Relaxed crystal structures

MnSbS2Cl (Pnma), relaxed in r2SCAN+rVV10:
{"group": "Pnma", "cell": {"a": 9.402, "b": 3.805, "c": 12.167}, "sites": [["Mn", "4c", 0.0004, 0.25, 0.2352], ["Sb", "4c", 0.3089, 0.25, 0.9639], ["S", "4c", 0.0522, 0.25, 0.6152], ["S", "4c", 0.2442, 0.25, 0.3228], ["Cl", "4c", 0.439, 0.25, 0.6124]]}

Mn2SbI (P4mm), relaxed in r2SCAN+rVV10:
{"group": "P4mm", "cell": {"a": 4.377, "c": 6.124}, "sites": [["Mn", "2c", 0.5, 0, 0.5], ["Sb", "1a", 0, 0, 0.2453], ["I", "1b", 0.5, 0.5, 0.7986]]}

Mn2SbI (P-6m2), relaxed in r2SCAN+rVV10:
{"group": "P-6m2", "cell": {"a": 4.145, "c": 6.868}, "sites": [["Mn", "2g", 0, 0, 0.2047], ["Sb", "1c", "1/3", "2/3", 0], ["I", "1f", "2/3", "1/3", 0.5]]}

CsMn2SbS (Cmcm), relaxed in r2SCAN+rVV10:
{"group": "Cmcm", "cell": {"a": 6.039, "b": 15.518, "c": 6.02}, "sites": [["Cs", "4c", 0, 0.7499, 0.25], ["Mn", "8e", 0.2551, 0, 0], ["Sb", "4c", 0, 0.1069, 0.25], ["S", "4c", 0, 0.42, 0.25]]}

RbMn2SbS (I4mm), relaxed in r2SCAN+rVV10:
{"group": "I4mm", "cell": {"a": 4.198, "c": 14.527}, "sites": [["Rb", "2a", 0, 0, 0], ["Mn", "4b", 0, 0.5, 0.2677], ["Sb", "2a", 0, 0, 0.6525], ["S", "2a", 0, 0, 0.3571]]}

CsMn2SbS (I4mm), relaxed in r2SCAN:
{"group": "I4mm", "cell": {"a": 4.277, "c": 15.305}, "sites": [["Cs", "2a", 0, 0, 0], ["Mn", "4b", 0, 0.5, 0.2662], ["Sb", "2a", 0, 0, 0.6587], ["S", "2a", 0, 0, 0.3494]]}
